Relaxed structures: P63mc AlN(0001)B on F-43m SiC(111)A

4 cells of AlN(0001)B on 4 of SiC(111)A, with [2-1-10] along [10-1]; the film is strained by −0.8% and −0.8% in the plane and +0.5% along its normal. The learned potential PET-MAD placed the film on the substrate, for up to three pairs of terminations. DFT then relaxed up to 6 Å on each side of the interface, with the rest of the substrate held and the rest of the film rigid, and the same atoms of each slab alone.

The interface (36 Al, 36 C, 36 N and 36 Si atoms), relaxed in r2SCAN+rVV10:
144
Lattice="6.1523 0 0 3.0762 5.3281 0 0 0 57.6" pbc="T T F"
Si 6.153 1.778 6.957
C 6.152 0.112 7.868
C 4.71 2.61 7.871
C 7.595 2.611 7.869
C 3.075 0.001 8.012
Si 3.076 3.552 8.221
Si 1.622 0.84 8.569
Si 4.528 0.838 8.57
Si 6.153 3.652 8.571
C 3.078 3.552 10.271
C 1.529 0.894 10.445
C 4.625 0.893 10.446
C 6.153 3.541 10.446
Si 3.077 1.789 11.01
Si 6.153 1.775 11.043
Si 4.603 4.433 11.01
Si 7.703 4.432 11.011
C 3.076 1.776 12.905
C 6.152 1.776 12.905
C 4.614 4.44 12.905
C 7.69 4.44 12.905
Si 0 0 13.533
Si 3.076 0 13.533
Si 1.538 2.664 13.533
Si 4.614 2.664 13.533
C 0 0 15.417
C 3.076 0 15.417
C 1.538 2.664 15.417
C 4.614 2.664 15.417
Si 1.538 0.888 16.045
Si 4.614 0.888 16.045
Si 3.076 3.552 16.045
Si 6.152 3.552 16.045
C 1.538 0.888 17.928
C 4.614 0.888 17.928
C 3.076 3.552 17.928
C 6.152 3.552 17.928
Si 3.076 1.776 18.556
Si 6.152 1.776 18.556
Si 4.614 4.44 18.556
Si 7.69 4.44 18.556
C 3.076 1.776 20.44
C 6.152 1.776 20.44
C 4.614 4.44 20.44
C 7.69 4.44 20.44
Si 0 0 21.068
Si 3.076 0 21.068
Si 1.538 2.664 21.068
Si 4.614 2.664 21.068
C 0 0 22.952
C 3.076 0 22.952
C 1.538 2.664 22.952
C 4.614 2.664 22.952
Si 1.538 0.888 23.579
Si 4.614 0.888 23.579
Si 3.076 3.552 23.58
Si 6.152 3.552 23.571
C 6.152 3.552 25.441
C 1.538 0.888 25.472
C 4.615 0.888 25.472
C 3.076 3.552 25.473
Si 3.076 1.776 26.086
Si 6.153 1.787 26.094
Si 4.623 4.436 26.094
Si 7.682 4.436 26.094
C 3.077 1.777 27.999
C 6.153 1.832 27.969
C 4.662 4.413 27.969
C 7.643 4.413 27.969
Si 4.636 2.677 28.55
Si 7.67 2.677 28.55
Si 6.153 5.304 28.55
Al 0 0.001 28.581
N 4.618 2.667 30.373
N 7.687 2.667 30.373
N 6.153 5.325 30.372
N 0 0.001 30.486
Al 3.077 1.777 30.986
Al 6.153 1.771 31.011
Al 4.609 4.444 31.011
Al 7.696 4.444 31.011
N 3.077 1.777 32.874
N 6.153 1.786 32.895
N 4.623 4.436 32.895
N 7.683 4.436 32.895
Al 0 0.001 33.499
Al 3.077 0 33.513
Al 4.615 2.666 33.513
Al 7.69 2.665 33.513
N 0.001 0.001 35.396
N 3.077 0.001 35.396
N 1.539 2.665 35.396
N 4.615 2.665 35.396
Al 3.076 1.777 35.999
Al 6.152 1.777 35.999
Al 4.614 4.441 35.999
Al 7.69 4.441 35.999
N 3.076 1.776 37.894
N 6.152 1.776 37.894
N 4.614 4.44 37.894
N 7.69 4.44 37.894
Al 0 0 38.496
Al 3.076 0 38.496
Al 1.538 2.664 38.496
Al 4.614 2.664 38.496
N 0.001 0.001 40.391
N 3.077 0.001 40.391
N 1.539 2.665 40.391
N 4.615 2.665 40.391
Al 3.076 1.777 40.994
Al 6.152 1.777 40.994
Al 4.614 4.441 40.994
Al 7.69 4.441 40.994
N 3.076 1.776 42.889
N 6.152 1.776 42.889
N 4.614 4.44 42.889
N 7.69 4.44 42.889
Al 0 0 43.491
Al 3.076 0 43.491
Al 1.538 2.664 43.491
Al 4.614 2.664 43.491
N 0.001 0.001 45.386
N 3.077 0.001 45.386
N 1.539 2.665 45.386
N 4.615 2.665 45.386
Al 3.076 1.777 45.989
Al 6.152 1.777 45.989
Al 4.614 4.441 45.989
Al 7.69 4.441 45.989
N 3.076 1.778 47.853
N 6.152 1.779 47.896
N 4.615 4.442 47.896
N 7.689 4.442 47.897
Al 6.153 0.002 48.404
Al 3.075 0.044 48.526
Al 1.576 2.644 48.525
Al 4.578 2.645 48.523
N 6.15 0 50.415
N 4.636 2.676 50.38
N 7.661 2.679 50.382
N 6.148 5.293 50.38
Al 6.149 1.811 50.654
Al 4.64 4.419 50.656
Al 7.657 4.423 50.653

The strained slab of P63mc AlN(0001)B alone (36 Al and 36 N atoms), relaxed in r2SCAN+rVV10:
72
Lattice="6.1523 0 0 3.0762 5.3281 0 0 0 34.56" pbc="T T F"
Al 4.615 0.891 6.68
N 3.18 0.063 7.544
N 6.049 0.063 7.544
N 4.614 2.548 7.544
N 7.691 2.668 7.737
Al 4.615 4.444 7.949
Al 2.99 1.829 8.299
Al 6.239 1.829 8.299
Al 7.691 4.344 8.299
N 4.614 4.443 9.968
N 3.083 1.776 10.162
N 6.146 1.775 10.162
N 7.691 4.452 10.162
Al 4.615 2.684 10.71
Al 7.691 2.668 10.734
Al 3.091 5.323 10.71
Al 6.139 5.324 10.71
N 3.077 0.004 12.61
N 6.153 0.004 12.61
N 4.615 2.667 12.61
N 7.691 2.667 12.61
Al 3.076 1.779 13.213
Al 6.152 1.779 13.213
Al 4.614 4.443 13.213
Al 7.69 4.443 13.213
N 3.075 1.778 15.108
N 6.152 1.778 15.108
N 4.614 4.442 15.108
N 7.69 4.442 15.108
Al 3.076 0.003 15.71
Al 6.152 0.003 15.71
Al 4.614 2.667 15.71
Al 7.69 2.667 15.71
N 3.077 0.004 17.605
N 6.153 0.004 17.605
N 4.615 2.667 17.605
N 7.691 2.667 17.605
Al 3.076 1.779 18.208
Al 6.152 1.779 18.208
Al 4.614 4.443 18.208
Al 7.69 4.443 18.208
N 3.075 1.778 20.103
N 6.152 1.778 20.103
N 4.614 4.442 20.103
N 7.69 4.442 20.103
Al 3.076 0.003 20.706
Al 6.152 0.003 20.706
Al 4.614 2.667 20.706
Al 7.69 2.667 20.706
N 3.077 0.004 22.6
N 6.153 0.004 22.6
N 4.615 2.667 22.6
N 7.691 2.667 22.6
Al 3.076 1.779 23.203
Al 6.152 1.779 23.203
Al 4.614 4.443 23.203
Al 7.69 4.443 23.203
N 3.076 1.78 25.067
N 6.152 1.781 25.11
N 4.615 4.444 25.11
N 7.689 4.444 25.111
Al 6.153 0.004 25.618
Al 3.075 0.046 25.74
Al 1.575 2.646 25.739
Al 4.578 2.647 25.737
N 6.15 0.003 27.629
N 4.636 2.679 27.594
N 7.661 2.682 27.596
N 6.148 5.295 27.595
Al 6.149 1.814 27.868
Al 4.64 4.422 27.87
Al 7.657 4.425 27.867

The interface (36 Al, 36 C, 36 N and 36 Si atoms), relaxed in r2SCAN+rVV10:
144
Lattice="6.1523 0 0 3.0762 5.3281 0 0 0 57.6" pbc="T T F"
C 0.022 0.015 6.621
C 3.051 0.016 6.625
C 1.537 2.641 6.628
Si 4.613 0.68 7.14
Si 1.536 0.891 7.059
Si 2.904 3.654 7.134
Si 6.324 3.655 7.137
C 1.538 0.887 9.04
C 4.614 0.91 9.037
C 3.096 3.541 9.036
C 6.133 3.54 9.036
Si 3.063 1.768 9.643
Si 6.165 1.768 9.643
Si 7.691 4.439 9.647
Si 4.614 4.454 9.643
C 3.076 1.776 11.532
C 6.152 1.776 11.532
C 4.614 4.44 11.532
C 7.69 4.44 11.532
Si 0 0 12.16
Si 3.076 0 12.16
Si 1.538 2.664 12.16
Si 4.614 2.664 12.16
C 0 0 14.043
C 3.076 0 14.043
C 1.538 2.664 14.043
C 4.614 2.664 14.043
Si 1.538 0.888 14.671
Si 4.614 0.888 14.671
Si 3.076 3.552 14.671
Si 6.152 3.552 14.671
C 1.538 0.888 16.555
C 4.614 0.888 16.555
C 3.076 3.552 16.555
C 6.152 3.552 16.555
Si 3.076 1.776 17.183
Si 6.152 1.776 17.183
Si 4.614 4.44 17.183
Si 7.69 4.44 17.183
C 3.076 1.776 19.067
C 6.152 1.776 19.067
C 4.614 4.44 19.067
C 7.69 4.44 19.067
Si 0 0 19.695
Si 3.076 0 19.695
Si 1.538 2.664 19.695
Si 4.614 2.664 19.695
C 0 0 21.578
C 3.076 0 21.578
C 1.538 2.664 21.578
C 4.614 2.664 21.578
Si 1.538 0.888 22.207
Si 4.614 0.888 22.207
Si 3.076 3.552 22.207
Si 6.152 3.552 22.207
C 1.539 0.889 24.102
C 4.614 0.889 24.102
C 3.077 3.552 24.102
C 6.153 3.553 24.088
Si 3.077 1.777 24.72
Si 6.153 1.782 24.716
Si 4.62 4.438 24.716
Si 7.686 4.438 24.716
C 3.078 1.778 26.632
C 6.154 1.786 26.607
C 4.623 4.438 26.607
C 7.685 4.438 26.606
Si 0.002 0.002 27.244
Si 4.621 2.669 27.223
Si 7.687 2.669 27.224
Si 6.154 5.324 27.224
C 0.002 0.002 29.044
N 3.078 0.006 29.025
N 1.543 2.665 29.025
N 4.614 2.665 29.024
Al 1.534 0.886 29.681
Al 4.623 0.886 29.681
Al 3.078 3.562 29.682
Al 6.155 3.554 29.666
N 1.557 0.9 31.58
N 4.601 0.9 31.58
N 3.079 3.536 31.58
N 6.155 3.555 31.554
Al 0.002 0.003 32.144
Al 3.079 0.006 32.184
Al 1.543 2.665 32.184
Al 4.614 2.665 32.184
N 0.002 0.003 34.058
N 3.078 0 34.075
N 4.619 2.668 34.075
N 7.69 2.668 34.075
Al 1.54 0.89 34.672
Al 4.617 0.89 34.672
Al 3.078 3.554 34.672
Al 6.155 3.554 34.672
N 1.54 0.891 36.567
N 4.616 0.891 36.567
N 3.078 3.555 36.567
N 6.154 3.555 36.567
Al 0.002 0.003 37.169
Al 3.078 0.003 37.169
Al 1.54 2.667 37.169
Al 4.617 2.667 37.169
N 0.003 0.002 39.064
N 3.079 0.002 39.064
N 1.541 2.666 39.064
N 4.617 2.666 39.064
Al 1.54 0.89 39.667
Al 4.617 0.89 39.667
Al 3.078 3.554 39.667
Al 6.155 3.554 39.667
N 1.54 0.891 41.562
N 4.616 0.891 41.562
N 3.078 3.555 41.562
N 6.154 3.555 41.562
Al 0.002 0.003 42.164
Al 3.078 0.003 42.164
Al 1.54 2.667 42.164
Al 4.617 2.667 42.164
N 0.003 0.002 44.059
N 3.079 0.002 44.059
N 1.541 2.666 44.059
N 4.617 2.666 44.059
Al 1.54 0.89 44.662
Al 4.617 0.89 44.662
Al 3.078 3.554 44.662
Al 6.155 3.554 44.662
N 1.542 0.847 46.542
N 3.117 3.576 46.541
N 6.118 3.575 46.542
N 4.617 0.889 46.762
Al 1.542 2.665 46.943
Al 4.618 2.717 47.223
Al 3.125 5.305 47.222
Al 6.111 5.304 47.222
N 1.54 2.663 48.704
Al 4.617 0.889 49.343
N 4.616 2.713 49.271
N 3.12 5.304 49.27
N 6.113 5.305 49.271
Al 1.54 1.099 49.758
Al 2.895 3.447 49.757
Al 6.337 3.448 49.759
N 1.539 2.663 50.988

The strained slab of P63mc AlN(0001)B alone (36 Al and 36 N atoms), relaxed in r2SCAN+rVV10:
72
Lattice="6.1523 0 0 3.0762 5.3281 0 0 0 35.84" pbc="T T F"
N 4.632 2.677 7.046
N 7.67 2.677 7.046
N 6.151 5.308 7.046
Al 6.151 3.554 7.496
Al 1.718 0.995 7.56
Al 4.431 0.995 7.56
Al 3.075 3.345 7.56
N 1.518 0.88 9.441
N 4.633 0.88 9.441
N 3.075 3.577 9.441
N 6.151 3.555 9.474
Al 6.151 0.003 10.042
Al 4.635 2.68 10.006
Al 7.668 2.679 10.006
Al 6.152 5.306 10.006
N 3.076 0.008 11.923
N 6.152 0.004 11.934
N 1.541 2.665 11.923
N 4.61 2.665 11.923
Al 1.538 0.892 12.508
Al 4.614 0.892 12.508
Al 3.076 3.556 12.508
Al 6.152 3.556 12.508
N 1.537 0.892 14.403
N 4.613 0.892 14.403
N 3.075 3.557 14.403
N 6.151 3.557 14.403
Al 3.076 0.004 15.005
Al 6.152 0.004 15.005
Al 4.614 2.668 15.005
Al 7.69 2.668 15.005
N 3.076 0.003 16.9
N 6.152 0.003 16.9
N 4.614 2.667 16.9
N 7.69 2.667 16.9
Al 1.538 0.892 17.503
Al 4.614 0.892 17.503
Al 3.076 3.556 17.503
Al 6.152 3.556 17.503
N 1.537 0.892 19.398
N 4.613 0.892 19.398
N 3.075 3.557 19.398
N 6.151 3.557 19.398
Al 3.076 0.004 20
Al 6.152 0.004 20
Al 4.614 2.668 20
Al 7.69 2.668 20
N 3.076 0.003 21.895
N 6.152 0.003 21.895
N 4.614 2.667 21.895
N 7.69 2.667 21.895
Al 1.538 0.892 22.498
Al 4.614 0.892 22.498
Al 3.076 3.556 22.498
Al 6.152 3.556 22.498
N 1.539 0.848 24.378
N 3.114 3.577 24.377
N 6.115 3.577 24.378
N 4.614 0.89 24.598
Al 1.539 2.666 24.779
Al 4.615 2.718 25.058
Al 3.122 5.306 25.058
Al 6.108 5.305 25.058
N 7.69 2.664 26.54
N 4.614 2.714 27.107
N 3.117 5.305 27.105
N 6.11 5.306 27.107
Al 4.614 0.89 27.179
Al 1.537 1.1 27.594
Al 2.892 3.449 27.592
Al 6.334 3.449 27.595
N 7.689 2.664 28.824
